Relaxed surfaces of Zr6Rh7Ga16 (Fm-3m)

Miller indices refer to the conventional cell with roughly a = 12.4 Å. A slab's termination, or an adsorbate's site, needn't be the most stable one. Unless it was free, the lattice is the bulk crystal's, which may come from another functional.

A (111) slab (16 Ga, 7 Rh and 6 Zr atoms), relaxed in RPBE with the first 10 atoms held:
29
Lattice="8.8398 0 0 -4.4199 7.6555 0 0 0 20.9093" pbc="T T F"
Ga 0 2.501 9.269
Ga -2.254 6.405 9.269
Ga 2.254 6.405 9.269
Zr 2.685 1.55 10.577
Zr 6.154 1.55 10.577
Zr 4.42 4.555 10.577
Ga -1.663 4.144 10.868
Ga 1.663 4.144 10.868
Ga 0 7.024 10.868
Ga 0 0 11.037
Ga 2.09 1.207 7.603
Ga 6.75 1.207 7.603
Ga 4.42 5.242 7.603
Ga 0 5.104 7.92
Ga 4.42 2.552 8.384
Rh -2.196 3.836 8.438
Rh 2.196 3.836 8.438
Rh 0 7.64 8.438
Rh 0 0 8.519
Rh 0 2.574 12.09
Rh -2.191 6.369 12.09
Rh 2.191 6.369 12.09
Ga 0 5.104 12.982
Zr 4.42 0.714 13.189
Zr 2.828 3.471 13.189
Zr 6.012 3.471 13.189
Ga 1.553 0.897 13.252
Ga 7.286 0.897 13.252
Ga 4.42 5.862 13.252

A (111) slab (16 Ga, 7 Rh and 6 Zr atoms), relaxed in RPBE with the first 12 atoms held:
29
Lattice="8.8398 0 0 -4.4199 7.6555 0 0 0 20.9093" pbc="T T F"
Ga 2.09 1.207 6.353
Ga 6.75 1.207 6.353
Ga 4.42 5.242 6.353
Ga 0 5.104 6.67
Ga 4.42 2.552 7.134
Rh -2.196 3.836 7.188
Rh 2.196 3.836 7.188
Rh 0 7.64 7.188
Rh 0 0 7.269
Ga 0 2.501 8.019
Ga -2.254 6.405 8.019
Ga 2.254 6.405 8.019
Zr 2.688 1.552 9.374
Zr 6.151 1.552 9.374
Zr 4.42 4.551 9.374
Ga -1.586 4.188 9.588
Ga 1.586 4.188 9.588
Ga 0 6.935 9.588
Ga 0 0 9.818
Rh 0 2.578 10.878
Rh -2.187 6.366 10.878
Rh 2.187 6.366 10.878
Ga 0 5.104 11.788
Zr 4.42 0.678 11.92
Zr 2.797 3.489 11.92
Zr 6.043 3.489 11.92
Ga 1.554 0.897 12.022
Ga 7.286 0.897 12.022
Ga 4.42 5.861 12.022

A (111) slab (16 Ga, 7 Rh and 6 Zr atoms), relaxed in RPBE with the first 17 atoms held:
29
Lattice="8.8398 0 0 -4.4199 7.6555 0 0 0 20.9093" pbc="T T F"
Ga 1.553 0.897 6.407
Ga 7.286 0.897 6.407
Ga 4.42 5.862 6.407
Zr 4.42 0.714 6.471
Zr 2.828 3.471 6.471
Zr 6.012 3.471 6.471
Ga 0 5.104 6.677
Rh 0 2.574 7.57
Rh -2.191 6.369 7.57
Rh 2.191 6.369 7.57
Ga 0 0 8.622
Ga -1.663 4.144 8.792
Ga 1.663 4.144 8.792
Ga 0 7.024 8.792
Zr 2.685 1.55 9.082
Zr 6.154 1.55 9.082
Zr 4.42 4.555 9.082
Ga 0 2.527 10.417
Ga -2.232 6.392 10.417
Ga 2.232 6.392 10.417
Rh 0 0 11.135
Rh -2.196 3.836 11.228
Rh 2.196 3.836 11.228
Rh 0 7.64 11.228
Ga 4.42 2.552 11.276
Ga 0 5.104 11.773
Ga 2.088 1.205 12.058
Ga 6.752 1.205 12.058
Ga 4.42 5.245 12.058

A (111) slab with H added as an adsorbate (16 Ga, 1 H, 7 Rh and 6 Zr atoms), relaxed in RPBE with the first 12 atoms held:
30
Lattice="8.8398 0 0 -4.4199 7.6555 0 0 0 20.9093" pbc="T T F"
Ga 2.09 1.207 6.353
Ga 6.75 1.207 6.353
Ga 4.42 5.242 6.353
Ga 0 5.104 6.67
Ga 4.42 2.552 7.134
Rh -2.196 3.836 7.188
Rh 2.196 3.836 7.188
Rh 0 7.64 7.188
Rh 0 0 7.269
Ga 0 2.501 8.019
Ga -2.254 6.405 8.019
Ga 2.254 6.405 8.019
Zr 2.699 1.559 9.389
Zr 6.141 1.559 9.389
Zr 4.42 4.539 9.389
Ga -1.576 4.194 9.575
Ga 1.576 4.194 9.575
Ga 0 6.923 9.574
Ga 0 0.001 9.818
Rh 0 2.586 10.895
Rh -2.182 6.364 10.89
Rh 2.182 6.364 10.89
Ga 0 5.107 11.785
Zr 4.42 0.64 11.917
Zr 2.762 3.511 11.921
Zr 6.078 3.511 11.921
Ga 1.554 0.897 12.026
Ga 7.285 0.897 12.026
Ga 4.42 5.864 12.023
H 4.42 2.554 12.85

A (111) slab with OH added as an adsorbate (16 Ga, 1 H, 1 O, 7 Rh and 6 Zr atoms), relaxed in RPBE with the first 12 atoms held:
31
Lattice="8.8398 0 0 -4.4199 7.6555 0 0 0 20.9093" pbc="T T F"
Ga 2.09 1.207 6.353
Ga 6.75 1.207 6.353
Ga 4.42 5.242 6.353
Ga 0 5.104 6.67
Ga 4.42 2.552 7.134
Rh -2.196 3.836 7.188
Rh 2.196 3.836 7.188
Rh 0 7.64 7.188
Rh 0 0 7.269
Ga 0 2.501 8.019
Ga -2.254 6.405 8.019
Ga 2.254 6.405 8.019
Zr 2.737 1.581 9.419
Zr 6.101 1.581 9.419
Zr 4.42 4.497 9.418
Ga -1.563 4.202 9.567
Ga 1.562 4.203 9.567
Ga -0.001 6.908 9.567
Ga 4.419 7.655 9.783
Rh 0 2.603 10.901
Rh -2.165 6.353 10.906
Rh 2.164 6.354 10.906
Ga -0.001 5.102 11.804
Zr 4.42 0.582 11.929
Zr 2.718 3.536 11.927
Zr 6.12 3.537 11.927
Ga 1.519 0.877 11.97
Ga 7.32 0.879 11.971
Ga 4.419 5.901 11.975
O 4.42 2.548 13.107
H 4.419 2.558 14.08

A (110) slab (32 Ga, 14 Rh and 12 Zr atoms), relaxed in RPBE with the first 29 atoms held:
58
Lattice="8.8398 0 0 0 12.5013 0 0 0 22.1771" pbc="T T F"
Rh 0 0 10.257
Rh 4.42 0 10.257
Ga 2.166 1.532 10.257
Ga 6.674 1.532 10.257
Zr 0 3.798 10.257
Ga 2.757 4.301 10.257
Ga 6.083 4.301 10.257
Rh 4.42 6.251 10.257
Ga 2.757 8.2 10.257
Ga 6.083 8.2 10.257
Zr 0 8.703 10.257
Ga 2.166 10.97 10.257
Ga 6.674 10.97 10.257
Ga 4.42 1.95 11.92
Ga 4.42 10.552 11.92
Zr 1.734 6.251 11.992
Zr 7.105 6.251 11.992
Ga 0 1.532 12.423
Ga 0 10.97 12.423
Rh 2.21 3.125 12.467
Rh 6.63 3.125 12.467
Ga 4.42 4.719 12.511
Ga 4.42 7.782 12.511
Rh 2.21 9.376 12.467
Rh 6.63 9.376 12.467
Zr 2.685 0 12.943
Zr 6.154 0 12.943
Ga 0 4.301 13.014
Ga 0 8.2 13.014
Ga 0 4.324 7.386
Ga 0 8.177 7.386
Ga 0 1.649 7.808
Ga 0 10.852 7.808
Zr 2.31 0 7.922
Zr 6.53 0 7.922
Ga 4.42 4.629 8.018
Ga 4.42 7.873 8.018
Ga 4.42 1.873 8.08
Rh 2.157 3.097 8.136
Rh 6.682 3.097 8.136
Rh 2.157 9.404 8.136
Rh 6.682 9.404 8.136
Ga 4.42 10.629 8.08
Zr 1.736 6.251 8.533
Zr 7.103 6.251 8.533
Rh 0 0 14.533
Rh 4.42 6.251 14.512
Zr 4.42 2.715 14.574
Rh 0 6.251 14.599
Zr 4.42 9.786 14.574
Ga 2.264 4.742 14.78
Ga 6.575 4.742 14.78
Ga 2.264 7.759 14.78
Ga 6.575 7.759 14.78
Ga 1.631 1.993 14.851
Ga 7.209 1.993 14.851
Ga 1.631 10.508 14.851
Ga 7.209 10.508 14.851

A (110) slab (32 Ga, 14 Rh and 12 Zr atoms), relaxed in RPBE with the first 29 atoms held:
58
Lattice="8.8398 0 0 0 12.5013 0 0 0 22.1771" pbc="T T F"
Ga 0 4.324 6.136
Ga 0 8.177 6.136
Ga 0 1.649 6.558
Ga 0 10.852 6.558
Zr 2.31 0 6.672
Zr 6.53 0 6.672
Ga 4.42 1.873 6.83
Ga 4.42 4.629 6.768
Ga 4.42 7.873 6.768
Ga 4.42 10.629 6.83
Rh 2.157 3.097 6.886
Rh 6.682 3.097 6.886
Rh 2.157 9.404 6.886
Rh 6.682 9.404 6.886
Zr 1.736 6.251 7.283
Zr 7.103 6.251 7.283
Rh 0 0 9.007
Rh 4.42 0 9.007
Ga 2.166 1.532 9.007
Ga 6.674 1.532 9.007
Zr 0 3.798 9.007
Ga 2.757 4.301 9.007
Ga 6.083 4.301 9.007
Rh 4.42 6.251 9.007
Ga 2.757 8.2 9.007
Ga 6.083 8.2 9.007
Zr 0 8.703 9.007
Ga 2.166 10.97 9.007
Ga 6.674 10.97 9.007
Ga 4.42 1.828 10.712
Zr 1.675 6.251 10.721
Zr 7.165 6.251 10.721
Ga 4.42 10.673 10.712
Ga 0 1.598 11.096
Ga 0 10.903 11.096
Rh 2.219 3.054 11.152
Rh 6.621 3.054 11.152
Ga 4.42 4.736 11.186
Ga 4.42 7.765 11.186
Rh 2.219 9.448 11.152
Rh 6.621 9.448 11.152
Zr 2.46 0 11.628
Zr 6.38 0 11.628
Ga 0 4.224 11.847
Ga 0 8.277 11.847
Rh 0 0 13.216
Rh 4.42 6.251 13.206
Zr 4.42 2.775 13.297
Rh 0 6.251 13.312
Zr 4.42 9.726 13.297
Ga 2.269 4.752 13.518
Ga 6.571 4.752 13.518
Ga 2.269 7.749 13.518
Ga 6.571 7.749 13.518
Ga 1.622 2.031 13.594
Ga 7.218 2.031 13.594
Ga 1.622 10.47 13.594
Ga 7.218 10.47 13.594

A (110) slab with H added as an adsorbate (32 Ga, 1 H, 14 Rh and 12 Zr atoms), relaxed in RPBE with the first 29 atoms held:
59
Lattice="8.8398 0 0 0 12.5013 0 0 0 22.1771" pbc="T T F"
Ga 0 4.324 6.136
Ga 0 8.177 6.136
Ga 0 1.649 6.558
Ga 0 10.852 6.558
Zr 2.31 0 6.672
Zr 6.53 0 6.672
Ga 4.42 1.873 6.83
Ga 4.42 4.629 6.768
Ga 4.42 7.873 6.768
Ga 4.42 10.629 6.83
Rh 2.157 3.097 6.886
Rh 6.682 3.097 6.886
Rh 2.157 9.404 6.886
Rh 6.682 9.404 6.886
Zr 1.736 6.251 7.283
Zr 7.103 6.251 7.283
Rh 0 0 9.007
Rh 4.42 0 9.007
Ga 2.166 1.532 9.007
Ga 6.674 1.532 9.007
Zr 0 3.798 9.007
Ga 2.757 4.301 9.007
Ga 6.083 4.301 9.007
Rh 4.42 6.251 9.007
Ga 2.757 8.2 9.007
Ga 6.083 8.2 9.007
Zr 0 8.703 9.007
Ga 2.166 10.97 9.007
Ga 6.674 10.97 9.007
Ga 4.42 1.975 10.524
Zr 1.664 6.25 10.723
Zr 7.176 6.25 10.723
Ga 4.42 10.635 10.679
Ga 0 1.54 11.112
Rh 2.215 3.052 11.146
Rh 6.624 3.052 11.146
Rh 2.21 9.454 11.143
Rh 6.63 9.454 11.143
Ga 0 10.967 11.118
Ga 4.42 4.778 11.212
Ga 4.42 7.756 11.161
Zr 2.67 0.059 11.794
Zr 6.17 0.059 11.794
Ga 0 8.295 11.835
Ga 0 4.208 11.854
H 4.42 0.569 12.902
Zr 4.42 2.685 13.225
Rh 4.42 6.317 13.222
Rh 0 12.481 13.249
Rh 0 6.259 13.302
Zr 4.42 9.656 13.276
Ga 2.312 4.753 13.497
Ga 6.527 4.753 13.497
Ga 2.222 7.746 13.532
Ga 6.618 7.746 13.532
Ga 1.574 2.059 13.588
Ga 7.266 2.059 13.588
Ga 1.649 10.488 13.565
Ga 7.191 10.488 13.565
